Relaxed structures from a DFT study of an adatom of S on free-standing monolayer GeS (puckered)

They can include metastable forms and reference structures, such as a clean host or a free molecule. Learned potentials proposed many of the starting structures, and made any amorphous part.

A slab (Ge50S51, charge +2), relaxed in r2SCAN+rVV10:
101
Lattice="17.6653 0 0 0 23.0312 0 0 0 19" pbc="T T F"
S 15.827 3.406 7.14
Ge 14.079 0.036 7.618
Ge 0.134 4.771 7.562
Ge 3.585 0.025 7.693
Ge 0.041 0.069 7.735
Ge 3.55 4.546 7.667
Ge 7.054 4.618 7.737
Ge 14.111 18.288 7.728
Ge 7.085 22.996 7.707
Ge 10.541 4.755 7.79
Ge 10.644 9.087 7.79
Ge 14.147 9.082 7.753
Ge 17.657 9.12 7.758
Ge 3.543 9.187 7.774
Ge 7.07 9.165 7.771
Ge -0.002 13.709 7.781
Ge 3.525 13.73 7.791
Ge 7.084 13.73 7.805
Ge 10.606 13.711 7.8
Ge 14.132 13.7 7.79
Ge 17.643 18.347 7.757
Ge 3.524 18.397 7.77
Ge 7.063 18.371 7.772
Ge 10.611 18.367 7.788
Ge 10.55 23.027 7.787
S 1.744 2.955 7.976
S 5.327 2.964 8.007
S 15.899 7.452 8.036
S 5.314 21.414 8.039
S 1.764 21.451 7.978
S 8.863 3.036 8.065
S 12.257 2.961 8.094
S 12.414 7.419 8.074
S 8.839 7.522 8.083
S 1.786 7.552 8.054
S 5.301 7.558 8.055
S 1.764 12.112 8.104
S 5.303 12.14 8.123
S 8.847 12.106 8.131
S 12.368 12.102 8.113
S 15.901 12.104 8.096
S 12.368 16.74 8.117
S 1.732 16.81 8.14
S 5.279 16.782 8.106
S 8.851 16.784 8.118
S 15.895 16.753 8.111
S 8.851 21.379 8.067
S 12.409 21.51 8.144
S 15.855 21.501 8.056
Ge 14.381 3.461 8.702
S 14.292 1.332 9.797
S 17.655 5.151 9.92
S 0.134 0.646 10.038
S 3.537 0.722 10.003
S 7.061 0.683 10.019
S 3.536 5.214 9.988
S 10.522 0.638 10.12
S 7.049 5.267 10.062
S 10.594 5.27 10.122
S 3.535 9.818 10.097
S 7.069 9.805 10.093
S 10.632 9.75 10.1
S 14.148 9.766 10.058
S 17.66 9.778 10.075
S 10.603 14.434 10.11
S 14.137 14.406 10.107
S 17.661 14.418 10.098
S 3.519 14.456 10.099
S 7.069 14.467 10.105
S 7.056 19.1 10.075
S 10.628 19.126 10.098
S 14.094 19.081 10.093
S 3.498 19.174 10.056
S 17.646 19.206 10.12
Ge 15.825 20.515 10.093
Ge 5.304 2.305 10.324
Ge 1.796 2.386 10.304
S 14.234 5.033 10.283
Ge 1.765 6.786 10.334
Ge 15.981 6.786 10.317
Ge 1.819 20.879 10.322
Ge 8.742 2.316 10.371
Ge 12.417 6.792 10.351
Ge 5.264 6.861 10.359
Ge 8.776 6.906 10.402
Ge 1.752 11.405 10.409
Ge 5.303 11.425 10.428
Ge 8.859 11.383 10.428
Ge 12.392 11.374 10.411
Ge 15.901 11.384 10.4
Ge 1.747 16.027 10.444
Ge 12.374 16.003 10.435
Ge 15.896 15.995 10.433
Ge 5.291 16.069 10.414
Ge 8.843 16.057 10.428
Ge 5.31 20.739 10.363
Ge 8.812 20.701 10.391
Ge 12.057 2.363 10.469
Ge 12.335 20.75 10.461
Ge 16.046 0.964 11.552
S 15.499 21.74 11.86

A slab (Ge50S51, charge +2), relaxed in r2SCAN+rVV10:
101
Lattice="17.6653 0 0 0 23.0312 0 0 0 19" pbc="T T F"
Ge 17.558 22.979 7.651
Ge 7.146 0.019 7.783
Ge 3.646 0.143 7.758
Ge 17.598 18.215 7.76
Ge 14.076 18.288 7.817
Ge 10.603 23.014 7.839
Ge 14.062 0.033 7.864
Ge 7.155 4.644 7.856
Ge 10.647 4.62 7.918
Ge 3.607 4.672 7.852
Ge 3.478 18.353 7.92
Ge 7 18.427 7.944
Ge 10.544 18.356 7.881
S 1.73 21.464 7.884
Ge 14.2 4.51 8.012
Ge 17.653 4.608 7.964
Ge 3.542 9.145 7.973
Ge 10.65 9.126 7.994
Ge 14.145 9.126 8.008
Ge 17.66 9.129 7.999
Ge 7.094 9.16 7.977
Ge 3.523 13.698 7.988
Ge 7.04 13.726 7.992
Ge 10.57 13.74 7.979
Ge 14.113 13.712 7.966
Ge 17.658 13.685 7.963
S 1.813 3.029 8.12
S 5.362 3.025 8.089
S 8.841 21.396 8.141
S 15.856 21.431 8.112
S 5.293 21.484 8.093
S 8.888 2.995 8.163
S 12.396 2.962 8.226
S 1.75 16.747 8.241
S 12.308 16.73 8.21
S 15.861 16.682 8.186
S 12.365 21.408 8.165
S 16 2.845 8.341
S 1.774 7.519 8.278
S 5.322 7.539 8.26
S 8.865 7.542 8.274
S 12.41 7.486 8.319
S 15.903 7.512 8.329
S 1.763 12.097 8.308
S 5.291 12.112 8.321
S 8.81 12.136 8.326
S 12.339 12.141 8.323
S 15.886 12.111 8.306
S 8.743 16.81 8.277
S 5.216 16.843 8.356
Ge 1.564 20.578 9.925
S 0.208 0.651 10.036
S 7.107 0.688 10.096
S 3.618 0.754 10.052
S 14.089 19.054 10.115
S 17.57 19.089 10.104
S 10.599 0.654 10.161
S 14.108 0.663 10.216
S 3.574 5.207 10.194
S 7.102 5.224 10.194
S 10.557 19.11 10.179
S 6.972 19.239 10.222
S 14.185 5.144 10.322
S 0.041 5.209 10.272
S 10.621 5.214 10.252
S 0.001 9.802 10.309
S 3.537 9.792 10.294
S 7.073 9.801 10.299
S 10.61 9.809 10.304
S 14.128 9.824 10.313
S 3.499 14.434 10.302
S 17.646 14.431 10.271
S 7.023 14.482 10.299
S 10.554 14.5 10.277
S 14.106 14.465 10.269
S 3.397 19.373 10.303
Ge 1.973 2.449 10.397
Ge 5.416 2.352 10.391
Ge 15.754 20.707 10.435
Ge 5.331 20.984 10.443
Ge 8.868 2.293 10.466
Ge 12.308 2.282 10.53
Ge 15.876 16.036 10.538
Ge 12.334 16.09 10.548
Ge 12.332 20.681 10.475
Ge 8.833 20.771 10.477
Ge 15.777 2.281 10.618
Ge 1.815 6.831 10.573
Ge 5.345 6.829 10.554
Ge 8.857 6.835 10.574
Ge 12.396 6.79 10.617
Ge 15.926 6.811 10.625
Ge 1.772 11.399 10.623
Ge 5.301 11.398 10.628
Ge 8.835 11.411 10.631
Ge 12.359 11.432 10.632
Ge 15.9 11.42 10.622
Ge 1.733 16.018 10.584
Ge 8.787 16.102 10.594
Ge 5.248 16.036 10.66
S 0.888 22.225 11.349

A slab (Ge50S51), relaxed in r2SCAN+rVV10:
101
Lattice="17.6653 0 0 0 23.0312 0 0 0 19" pbc="T T F"
Ge 0 9.146 7.242
Ge 14.132 9.146 7.242
Ge 3.535 9.15 7.242
Ge 7.066 9.157 7.243
Ge 10.598 9.15 7.242
Ge 3.545 4.533 7.291
Ge 7.067 4.516 7.301
Ge 10.588 4.533 7.291
Ge 14.139 4.533 7.306
Ge 17.659 4.533 7.306
Ge 0.003 13.766 7.269
Ge 3.538 13.774 7.276
Ge 7.066 13.783 7.284
Ge 10.595 13.775 7.277
Ge 14.129 13.767 7.27
Ge 0.011 18.357 7.336
Ge 14.121 18.358 7.337
Ge 3.531 18.413 7.402
Ge 7.066 18.413 7.397
Ge 10.601 18.414 7.403
Ge 3.528 22.97 7.421
Ge 7.067 22.965 7.407
Ge 10.606 22.969 7.421
Ge 0.002 22.986 7.479
Ge 14.132 22.985 7.48
S 1.773 2.939 7.622
S 5.299 2.919 7.643
S 8.834 2.919 7.643
S 12.359 2.939 7.622
S 1.769 7.543 7.553
S 5.303 7.548 7.55
S 8.829 7.548 7.55
S 12.364 7.543 7.553
S 15.899 7.541 7.557
S 1.772 12.16 7.553
S 5.304 12.167 7.56
S 8.828 12.167 7.56
S 12.361 12.161 7.554
S 15.899 12.158 7.55
S 1.777 16.769 7.638
S 12.354 16.769 7.638
S 15.899 16.758 7.616
S 15.899 2.935 7.672
S 5.297 16.801 7.662
S 8.835 16.801 7.662
S 5.295 21.364 7.728
S 8.839 21.364 7.728
S 1.753 21.373 7.767
S 12.38 21.373 7.77
S 15.9 21.366 7.863
S 0.001 9.849 9.541
S 14.131 9.849 9.541
S 3.535 9.851 9.543
S 7.066 9.852 9.546
S 10.597 9.851 9.543
S 0.005 5.272 9.593
S 3.538 5.272 9.578
S 7.066 5.267 9.584
S 10.595 5.272 9.579
S 14.128 5.272 9.593
S 0.001 14.423 9.583
S 3.537 14.432 9.591
S 7.066 14.446 9.598
S 10.595 14.433 9.592
S 14.132 14.424 9.584
S 0.028 0.717 9.73
S 3.531 0.671 9.703
S 7.066 0.656 9.695
S 10.602 0.672 9.703
S 14.105 0.716 9.73
S 0.036 18.962 9.685
S 14.097 18.962 9.686
S 3.521 19.057 9.721
S 7.066 19.059 9.713
S 10.612 19.057 9.721
Ge 1.784 2.325 9.949
Ge 12.349 2.325 9.948
Ge 1.773 6.881 9.866
Ge 5.303 6.88 9.862
Ge 8.83 6.88 9.862
Ge 12.359 6.882 9.867
Ge 15.899 6.879 9.871
Ge 1.768 11.453 9.853
Ge 5.301 11.455 9.858
Ge 8.832 11.455 9.859
Ge 12.364 11.453 9.854
Ge 15.899 11.452 9.851
Ge 1.768 16.019 9.929
Ge 5.297 16.041 9.942
Ge 8.835 16.041 9.942
Ge 12.364 16.02 9.929
Ge 15.899 16.019 9.917
Ge 5.303 2.275 9.964
Ge 8.829 2.275 9.964
Ge 15.899 2.302 10.002
Ge 15.9 20.367 9.96
Ge 5.295 20.664 10.028
Ge 8.839 20.663 10.027
Ge 1.747 20.671 10.07
Ge 12.387 20.671 10.073
S 15.897 21.355 11.758

A slab (Ge50S51), relaxed in r2SCAN+rVV10:
101
Lattice="17.6653 0 0 0 23.0312 0 0 0 19" pbc="T T F"
Ge 14.222 4.464 7.313
Ge 17.576 4.464 7.315
Ge 3.486 4.496 7.358
Ge 7.066 4.535 7.357
Ge 10.646 4.496 7.356
Ge 3.523 9.144 7.357
Ge 7.066 9.129 7.353
Ge 10.609 9.144 7.355
Ge 14.138 9.137 7.35
Ge 17.66 9.136 7.352
Ge 0.001 13.757 7.38
Ge 3.533 13.773 7.385
Ge 7.066 13.794 7.393
Ge 10.601 13.774 7.384
Ge 14.132 13.756 7.378
Ge 0.008 18.361 7.398
Ge 3.537 18.422 7.429
Ge 7.066 18.41 7.429
Ge 10.596 18.422 7.428
Ge 14.127 18.361 7.397
Ge 3.559 23.025 7.432
Ge 7.066 23 7.422
Ge 10.573 23.024 7.432
Ge 0.019 0.027 7.465
Ge 14.114 0.025 7.462
S 1.733 2.871 7.684
S 5.298 2.926 7.677
S 8.835 2.926 7.677
S 12.399 2.871 7.682
S 1.766 7.547 7.665
S 5.292 7.53 7.652
S 8.841 7.53 7.652
S 12.367 7.548 7.663
S 15.899 7.539 7.652
S 1.771 12.163 7.675
S 5.304 12.181 7.683
S 8.829 12.182 7.682
S 12.363 12.163 7.674
S 15.899 12.159 7.672
S 1.763 16.796 7.726
S 5.293 16.802 7.716
S 8.84 16.802 7.716
S 12.371 16.798 7.723
S 15.899 16.775 7.705
S 1.78 21.396 7.689
S 5.303 21.391 7.735
S 8.829 21.391 7.735
S 12.353 21.394 7.687
S 15.899 2.933 7.751
S 15.899 21.411 7.8
S 0 5.229 9.648
S 3.514 5.219 9.648
S 10.618 5.219 9.646
S 14.132 5.229 9.647
S 14 0.549 9.747
S 3.534 0.69 9.731
S 7.067 0.663 9.715
S 10.599 0.69 9.73
S 7.066 5.238 9.652
S 0 9.846 9.663
S 3.538 9.849 9.662
S 7.067 9.838 9.656
S 10.595 9.849 9.661
S 14.133 9.846 9.662
S 0 14.445 9.694
S 14.133 14.445 9.693
S 3.533 14.468 9.696
S 7.067 14.489 9.7
S 10.601 14.469 9.695
S 3.52 19.111 9.726
S 7.067 19.084 9.735
S 10.614 19.111 9.725
S 0.134 0.549 9.751
S 0.036 19.067 9.757
S 14.1 19.067 9.756
Ge 15.9 20.422 9.823
Ge 5.279 6.827 9.95
Ge 8.854 6.827 9.949
Ge 1.735 2.329 10.001
Ge 5.308 2.287 9.993
Ge 8.825 2.287 9.992
Ge 12.399 2.328 9.999
Ge 1.736 6.826 9.971
Ge 12.397 6.826 9.968
Ge 15.899 6.81 9.966
Ge 1.765 11.44 9.977
Ge 5.304 11.443 9.977
Ge 8.83 11.444 9.977
Ge 12.368 11.44 9.976
Ge 15.899 11.438 9.978
Ge 1.764 16.043 10.023
Ge 12.37 16.045 10.02
Ge 15.899 16.03 10.011
Ge 5.295 16.087 10.012
Ge 8.838 16.087 10.012
Ge 5.309 20.704 10.033
Ge 8.825 20.704 10.034
Ge 1.809 20.802 10.009
Ge 12.325 20.802 10.008
Ge 15.898 0.812 11.166
S 15.898 21.518 11.687

A slab (Ge50S51, charge +1, net moment 1 μB), relaxed in r2SCAN+rVV10:
101
Lattice="17.6653 0 0 0 23.0312 0 0 0 19" pbc="T T F"
Ge 0.008 18.31 7.347
Ge 14.126 18.31 7.349
Ge 3.552 0.016 7.429
Ge 7.069 0.013 7.442
Ge 10.583 0.01 7.431
Ge 0.001 13.707 7.407
Ge 3.534 13.73 7.413
Ge 10.6 13.729 7.414
Ge 14.132 13.706 7.408
Ge 7.067 13.754 7.423
Ge 3.537 18.398 7.408
Ge 7.067 18.395 7.411
Ge 10.597 18.396 7.409
Ge 0.025 23.026 7.409
Ge 14.105 23.026 7.42
Ge 3.528 4.589 7.517
Ge 7.064 4.585 7.503
Ge 10.598 4.604 7.533
Ge 3.534 9.128 7.496
Ge 7.066 9.133 7.494
Ge 10.601 9.117 7.493
Ge 14.137 9.069 7.486
Ge 17.663 9.073 7.485
Ge 17.647 4.632 7.612
Ge 14.163 4.602 7.664
S 1.771 12.118 7.739
S 5.305 12.143 7.748
S 8.829 12.142 7.748
S 12.363 12.116 7.742
S 15.899 12.11 7.744
S 15.899 16.729 7.687
S 1.771 16.765 7.714
S 5.295 16.791 7.724
S 8.838 16.789 7.724
S 12.363 16.763 7.714
S 1.776 21.397 7.662
S 5.301 21.427 7.72
S 8.836 21.425 7.723
S 12.356 21.393 7.667
S 1.726 2.992 7.8
S 5.293 2.972 7.794
S 8.843 2.978 7.798
S 12.405 3.002 7.812
S 15.902 3.135 7.781
S 5.3 7.53 7.828
S 8.832 7.527 7.83
S 15.897 21.4 7.752
S 1.776 7.513 7.863
S 12.363 7.5 7.867
S 15.898 7.455 7.889
S 0.077 0.62 9.687
S 14.046 0.607 9.702
S 3.513 0.676 9.746
S 10.62 0.682 9.748
S 0.001 14.434 9.708
S 14.133 14.433 9.708
S 3.533 14.46 9.715
S 7.067 14.483 9.722
S 10.601 14.46 9.715
S 0.034 19.046 9.701
S 14.1 19.044 9.705
S 3.513 19.126 9.705
S 7.067 19.108 9.713
S 10.62 19.119 9.708
S 7.068 0.65 9.76
S 3.533 5.232 9.838
S 7.065 5.236 9.822
S -0.001 9.837 9.764
S 14.134 9.835 9.764
S 3.54 9.865 9.786
S 7.067 9.865 9.787
S 10.595 9.859 9.781
Ge 15.9 20.396 9.777
S 10.598 5.238 9.853
S 0.011 5.268 9.929
S 14.129 5.281 9.952
Ge 1.764 16.04 10.026
Ge 12.37 16.039 10.026
Ge 15.899 16.023 10.009
Ge 5.295 16.083 10.028
Ge 8.839 16.082 10.028
Ge 5.303 20.719 10.022
Ge 8.832 20.714 10.025
Ge 1.788 20.788 9.985
Ge 12.344 20.781 9.99
Ge 1.734 2.296 10.099
Ge 5.3 2.257 10.089
Ge 8.83 2.26 10.092
Ge 12.4 2.288 10.114
Ge 5.302 6.845 10.138
Ge 8.821 6.849 10.143
Ge 15.9 11.441 10.057
Ge 1.764 11.458 10.056
Ge 5.304 11.48 10.067
Ge 8.831 11.476 10.066
Ge 12.369 11.454 10.057
Ge 1.798 6.865 10.183
Ge 12.333 6.875 10.188
Ge 15.913 6.866 10.214
Ge 15.901 0.758 11.195
S 15.905 21.467 11.653

A slab (Ge50S51, charge +1, net moment 1 μB), relaxed in r2SCAN+rVV10:
101
Lattice="17.6653 0 0 0 23.0312 0 0 0 19" pbc="T T F"
Ge 0.038 18.267 7.466
Ge 14.074 0.041 7.569
Ge 3.514 4.543 7.639
Ge 0.001 4.578 7.616
Ge 7.043 4.566 7.596
Ge 10.551 4.591 7.563
Ge 14.114 4.594 7.58
Ge 0.003 9.131 7.587
Ge 3.532 9.133 7.59
Ge 7.049 9.138 7.589
Ge 10.586 9.143 7.583
Ge 14.127 9.136 7.58
Ge 0.004 13.715 7.559
Ge 3.548 13.737 7.568
Ge 10.61 13.747 7.588
Ge 14.133 13.72 7.574
Ge 7.083 13.761 7.585
Ge 14.152 18.346 7.576
Ge 3.556 18.354 7.553
Ge 7.09 18.393 7.591
Ge 10.627 18.423 7.623
Ge 0.044 23.011 7.579
Ge 3.553 23.017 7.594
Ge 7.055 22.999 7.583
Ge 10.559 23.018 7.568
S 12.335 2.985 7.838
S 1.795 16.714 7.844
S 15.906 21.418 7.822
S 1.737 2.927 7.938
S 5.28 2.945 7.912
S 8.807 2.955 7.884
S 15.887 2.975 7.898
S 1.768 7.525 7.916
S 5.288 7.519 7.911
S 8.818 7.537 7.895
S 12.354 7.531 7.889
S 15.895 7.526 7.899
S 1.779 12.13 7.881
S 12.364 12.129 7.895
S 15.899 12.119 7.881
S 5.319 12.151 7.896
S 8.843 12.152 7.902
S 15.9 16.735 7.861
S 5.325 16.771 7.885
S 8.875 16.81 7.921
S 12.395 16.803 7.943
S 1.768 21.401 7.879
S 5.291 21.388 7.891
S 8.825 21.389 7.888
S 12.369 21.424 7.877
S 14.074 0.716 9.842
S 0.062 19.002 9.803
S 3.523 0.65 9.913
S 7.053 0.648 9.893
S 10.58 0.67 9.87
S 17.605 0.668 9.868
S 3.518 5.229 9.938
S 7.055 5.238 9.905
S 10.581 5.243 9.878
S 14.113 5.241 9.889
S 17.653 5.245 9.916
S 0.002 9.831 9.888
S 3.539 9.843 9.891
S 7.065 9.838 9.893
S 10.595 9.83 9.891
S 14.13 9.825 9.887
S 0.01 14.423 9.868
S 3.549 14.449 9.875
S 14.146 14.425 9.887
S 7.087 14.479 9.89
S 10.618 14.461 9.899
S 3.532 19.064 9.86
S 7.078 19.092 9.897
S 14.164 19.134 9.946
S 10.647 19.154 9.925
Ge 15.993 20.45 9.871
Ge 12.307 2.324 10.145
Ge 1.788 2.27 10.239
Ge 5.304 2.263 10.219
Ge 8.806 2.272 10.191
Ge 15.828 2.315 10.193
Ge 5.293 6.846 10.22
Ge 1.759 6.856 10.225
Ge 8.82 6.854 10.203
Ge 12.342 6.854 10.196
Ge 15.879 6.856 10.206
Ge 1.769 11.442 10.193
Ge 5.305 11.45 10.203
Ge 8.834 11.439 10.207
Ge 12.365 11.43 10.202
Ge 15.897 11.431 10.193
Ge 1.777 16.028 10.169
Ge 12.392 16.027 10.239
Ge 15.916 16.013 10.184
Ge 5.31 16.07 10.194
Ge 8.855 16.077 10.219
Ge 1.805 20.695 10.188
Ge 5.298 20.679 10.195
Ge 8.824 20.726 10.204
Ge 12.357 20.825 10.2
S 16.326 21.751 11.534

A slab (Ge50S51, charge +2), relaxed in HSE06:
101
Lattice="17.7165 0 0 0 23.2662 0 0 0 19" pbc="T T F"
S 15.849 3.512 7.132
Ge 0.137 4.826 7.573
Ge 3.608 0.052 7.74
Ge 14.118 0.06 7.65
Ge 3.538 4.582 7.687
Ge 7.062 4.681 7.742
Ge 7.113 23.253 7.742
Ge 10.584 0.025 7.824
Ge 0.06 0.092 7.818
Ge 10.569 4.824 7.791
Ge 10.673 9.182 7.791
Ge 14.188 9.179 7.758
Ge 17.71 9.228 7.772
Ge 3.552 9.287 7.777
Ge 7.088 9.255 7.77
Ge 10.638 13.849 7.818
Ge 14.176 13.836 7.814
Ge 0 13.851 7.812
Ge 3.536 13.873 7.816
Ge 7.104 13.872 7.823
Ge 14.157 18.476 7.761
Ge 3.536 18.6 7.818
Ge 7.087 18.569 7.807
Ge 10.644 18.555 7.815
Ge 17.693 18.55 7.815
S 1.731 2.987 8.018
S 5.336 3.019 8.026
S 15.953 7.559 8.044
S 1.785 21.71 8.028
S 12.294 3.018 8.099
S 8.885 3.108 8.071
S 12.444 7.518 8.077
S 8.865 7.609 8.077
S 1.789 7.654 8.056
S 5.311 7.652 8.055
S 8.871 12.249 8.148
S 12.405 12.239 8.132
S 15.951 12.243 8.123
S 1.771 12.255 8.132
S 5.318 12.282 8.142
S 5.296 16.986 8.149
S 8.884 21.641 8.11
S 5.338 21.674 8.086
S 15.903 21.76 8.099
S 12.409 16.934 8.16
S 1.736 17.021 8.209
S 8.876 16.977 8.151
S 15.946 16.953 8.171
S 12.445 21.782 8.205
Ge 14.412 3.527 8.705
S 14.351 1.418 9.8
S 17.71 5.247 9.924
S 7.088 0.741 10.041
S 3.559 0.769 10.044
S 3.538 5.294 9.994
S 0.17 0.623 10.135
S 10.551 0.707 10.143
S 10.625 5.35 10.119
S 7.065 5.352 10.06
S 3.548 9.932 10.098
S 7.091 9.911 10.087
S 10.659 9.86 10.096
S 14.188 9.876 10.061
S 17.714 9.894 10.088
S 3.534 14.619 10.119
S 7.09 14.629 10.117
S 10.634 14.593 10.122
S 14.178 14.56 10.126
S 17.714 14.575 10.126
S 7.087 19.327 10.101
S 10.657 19.342 10.114
S 14.138 19.314 10.115
S 3.522 19.405 10.092
Ge 15.86 20.758 10.121
S 17.689 19.464 10.167
Ge 1.805 2.419 10.344
Ge 5.325 2.363 10.342
S 14.273 5.105 10.276
Ge 1.772 6.879 10.331
Ge 16.024 6.868 10.318
Ge 8.764 2.386 10.377
Ge 5.273 6.944 10.354
Ge 12.45 6.875 10.35
Ge 8.799 6.989 10.393
Ge 1.762 11.518 10.428
Ge 5.322 11.533 10.436
Ge 8.882 11.49 10.434
Ge 12.425 11.48 10.42
Ge 15.945 11.493 10.417
Ge 5.311 16.23 10.444
Ge 8.848 20.924 10.423
Ge 5.341 20.966 10.401
Ge 1.844 21.119 10.366
Ge 12.091 2.437 10.469
Ge 15.94 16.143 10.479
Ge 1.755 16.178 10.496
Ge 8.871 16.215 10.452
Ge 12.411 16.155 10.468
Ge 12.365 20.963 10.509
Ge 16.087 0.978 11.595
S 15.479 22 11.868

A slab (Ge50S51, charge +1, net moment 1 μB), relaxed in HSE06:
101
Lattice="17.7165 0 0 0 23.2662 0 0 0 19" pbc="T T F"
Ge 3.561 0.018 7.381
Ge 7.093 0.002 7.379
Ge 3.515 4.597 7.365
Ge 7.071 4.635 7.367
Ge 10.617 4.692 7.427
Ge 0.034 4.767 7.365
Ge 0.001 9.219 7.38
Ge 7.083 9.241 7.381
Ge 10.633 9.216 7.382
Ge 14.177 9.203 7.39
Ge 3.553 9.266 7.39
Ge 0.001 13.865 7.38
Ge 3.543 13.891 7.385
Ge 7.091 13.912 7.394
Ge 10.633 13.886 7.388
Ge 14.172 13.863 7.382
Ge 0.005 18.5 7.356
Ge 14.168 18.495 7.359
Ge 3.547 18.59 7.407
Ge 7.087 18.58 7.404
Ge 10.626 18.578 7.41
Ge 0.019 23.247 7.422
Ge 10.616 23.24 7.369
Ge 14.137 23.226 7.422
S 15.956 3.219 7.505
S 1.783 21.632 7.65
S 1.705 3.016 7.68
S 5.31 3.007 7.666
S 8.877 3.046 7.679
S 12.443 3.062 7.725
Ge 14.215 4.551 7.699
S 5.311 7.641 7.691
S 8.855 7.623 7.7
S 12.408 7.594 7.731
S 15.942 7.585 7.731
S 1.79 7.657 7.712
S 1.777 12.274 7.692
S 5.322 12.304 7.701
S 8.857 12.294 7.701
S 12.398 12.269 7.696
S 15.944 12.264 7.694
S 15.946 16.92 7.701
S 1.774 16.963 7.729
S 5.309 16.982 7.726
S 8.862 16.976 7.725
S 12.4 16.953 7.727
S 8.861 21.648 7.697
S 12.385 21.597 7.66
S 5.318 21.668 7.695
S 15.937 21.61 7.765
S 0.094 0.613 9.692
S 14.063 0.604 9.695
S 3.523 0.742 9.674
S 7.095 0.716 9.673
S 10.643 0.738 9.662
S 3.536 5.302 9.667
S 7.075 5.314 9.675
S 10.624 5.336 9.734
S 0.014 5.353 9.716
S 0 9.945 9.674
S 10.628 9.944 9.674
S 14.174 9.936 9.676
S 3.556 9.974 9.691
S 7.087 9.961 9.679
S 0.002 14.583 9.686
S 3.544 14.615 9.69
S 7.088 14.636 9.696
S 10.63 14.612 9.691
S 14.173 14.581 9.688
S 0.033 19.271 9.705
S 7.086 19.33 9.695
S 10.638 19.324 9.7
S 14.14 19.256 9.713
S 3.532 19.352 9.69
S 14.184 5.385 9.85
Ge 15.941 20.603 9.78
Ge 5.315 2.327 9.972
Ge 8.852 2.332 9.977
Ge 1.725 2.366 9.986
Ge 1.801 6.939 10.018
Ge 5.299 6.916 9.987
Ge 8.822 6.937 10.006
Ge 12.354 6.991 10.045
Ge 16.018 6.99 10.048
Ge 12.4 11.544 9.991
Ge 15.946 11.544 9.993
Ge 1.773 11.56 9.993
Ge 5.325 11.578 10.001
Ge 8.858 11.559 9.994
Ge 1.768 16.186 10.026
Ge 5.312 16.233 10.018
Ge 8.863 16.232 10.018
Ge 12.406 16.182 10.025
Ge 15.946 16.165 10.009
Ge 8.854 20.931 10.001
Ge 1.804 21.017 9.971
Ge 5.323 20.95 9.995
Ge 12.364 20.985 9.984
Ge 12.427 2.309 10.052
Ge 15.946 0.751 11.185
S 15.937 21.7 11.644

A slab (Ge50S51), relaxed in HSE06:
101
Lattice="17.7165 0 0 0 23.2662 0 0 0 19" pbc="T T F"
Ge 0 9.231 7.225
Ge 3.545 9.236 7.225
Ge 7.086 9.242 7.226
Ge 10.628 9.236 7.224
Ge 14.173 9.231 7.225
Ge 3.555 4.567 7.282
Ge 7.086 4.551 7.291
Ge 10.618 4.568 7.281
Ge 14.18 4.571 7.295
Ge 17.711 4.57 7.296
Ge 0.003 13.898 7.252
Ge 3.547 13.908 7.261
Ge 7.086 13.917 7.268
Ge 10.626 13.908 7.26
Ge 14.171 13.898 7.252
Ge 0.009 18.54 7.333
Ge 14.163 18.537 7.33
Ge 3.542 18.6 7.403
Ge 7.087 18.601 7.397
Ge 10.631 18.598 7.401
Ge 3.537 23.198 7.432
Ge 7.088 23.192 7.414
Ge 10.638 23.198 7.431
S 1.774 7.629 7.539
S 5.318 7.634 7.536
S 8.855 7.635 7.536
S 12.399 7.63 7.538
S 15.945 7.627 7.543
S 1.777 12.294 7.538
S 5.319 12.302 7.545
S 8.854 12.302 7.544
S 12.396 12.294 7.537
S 15.945 12.291 7.533
Ge 14.175 23.212 7.499
Ge 17.713 23.211 7.499
S 1.778 2.976 7.619
S 5.315 2.956 7.641
S 8.858 2.957 7.64
S 12.395 2.978 7.618
S 15.945 16.938 7.606
S 1.782 16.956 7.635
S 12.39 16.952 7.633
S 15.945 2.974 7.664
S 5.312 16.988 7.657
S 8.86 16.986 7.656
S 5.31 21.592 7.74
S 8.865 21.592 7.739
S 1.756 21.604 7.788
S 12.417 21.604 7.788
S 15.944 21.586 7.893
S 0.001 9.959 9.516
S 3.545 9.961 9.518
S 7.086 9.963 9.52
S 10.628 9.961 9.517
S 14.172 9.959 9.516
S 0.005 5.338 9.573
S 3.548 5.337 9.559
S 7.086 5.334 9.563
S 10.625 5.338 9.558
S 14.168 5.338 9.572
S 0.001 14.576 9.56
S 3.547 14.588 9.569
S 7.086 14.601 9.574
S 10.626 14.587 9.568
S 14.172 14.575 9.559
S 0.026 0.746 9.734
S 3.542 0.696 9.702
S 7.087 0.678 9.692
S 10.632 0.697 9.702
S 14.146 0.748 9.734
S 0.031 19.16 9.679
S 14.14 19.155 9.675
S 3.533 19.256 9.717
S 7.087 19.261 9.709
S 10.641 19.253 9.715
Ge 1.779 6.947 9.846
Ge 5.318 6.946 9.841
Ge 8.855 6.946 9.841
Ge 12.395 6.948 9.845
Ge 15.945 6.945 9.85
Ge 1.773 11.562 9.83
Ge 5.316 11.565 9.835
Ge 8.857 11.565 9.835
Ge 12.4 11.563 9.829
Ge 15.945 11.562 9.827
Ge 1.791 2.351 9.943
Ge 12.382 2.353 9.943
Ge 1.772 16.172 9.914
Ge 5.312 16.195 9.925
Ge 8.861 16.194 9.925
Ge 12.401 16.171 9.913
Ge 15.945 16.17 9.897
Ge 5.321 2.299 9.958
Ge 8.853 2.299 9.957
Ge 15.945 2.337 9.993
Ge 15.942 20.556 9.966
Ge 5.31 20.863 10.029
Ge 8.866 20.861 10.029
Ge 1.75 20.863 10.079
Ge 12.424 20.861 10.08
S 15.937 21.528 11.776
